Relaxed structures: Im-3m Li(111) on Fm-3m Cu(111)

1 cell of Li(111) on 4 of Cu(111), with [01-1] along [10-1]; the film is strained by +2.8% and +2.8% in the plane and −0.9% along its normal. The learned potential PET-MAD placed the film on the substrate, for up to three pairs of terminations. DFT then relaxed up to 6 Å on each side of the interface, with the rest of the substrate held and the rest of the film rigid, and the same atoms of each slab alone.

The interface (Cu24Li12), relaxed in r2SCAN+rVV10:
36
Lattice="5.0479 0 0 -2.5239 4.3716 0 0 0 35.84" pbc="T T F"
Cu 1.262 0.724 6.848
Cu 3.787 0.724 6.848
Cu 0.001 2.909 6.848
Cu 2.525 2.909 6.848
Cu 0 1.452 8.875
Cu 2.524 1.452 8.875
Cu -1.262 3.638 8.875
Cu 1.262 3.638 8.875
Cu 0.005 0.002 10.908
Cu 2.529 0.002 10.908
Cu -1.257 2.188 10.908
Cu 1.267 2.188 10.908
Cu 1.272 0.729 12.959
Cu 3.796 0.731 12.953
Cu 0.008 2.914 12.954
Cu 2.533 2.915 12.956
Cu 0.025 1.45 15.011
Cu 2.555 1.454 15.008
Cu -1.236 3.627 15.008
Cu 1.28 3.641 14.996
Cu 2.533 0.002 17.046
Cu 1.308 2.189 17.037
Cu -2.487 4.347 17.039
Cu -1.206 2.159 17.109
Li 1.195 3.729 19.091
Li 1.11 0.866 19.173
Li 3.589 2.374 19.617
Li 0.325 4.315 21.548
Li 0.343 1.396 22.054
Li 2.838 2.87 22.916
Li 0.278 4.348 24.267
Li 0.278 1.439 25.136
Li 2.799 2.9 26.247
Li 0.275 4.358 27.296
Li 0.269 1.448 27.942
Li 2.793 2.907 29.197

The strained slab of Im-3m Li(111) alone (Li12), relaxed in r2SCAN+rVV10:
12
Lattice="5.0479 0 0 -2.5239 4.3716 0 0 0 24" pbc="T T F"
Li 0.316 4.336 6.546
Li 0.314 1.421 7.776
Li 2.831 2.882 8.421
Li 0.306 4.333 9.517
Li 0.3 1.418 10.581
Li 2.815 2.876 11.453
Li 0.284 4.334 12.525
Li 0.283 1.424 13.393
Li 2.805 2.885 14.504
Li 0.28 4.343 15.553
Li 0.275 1.434 16.199
Li 2.799 2.892 17.454
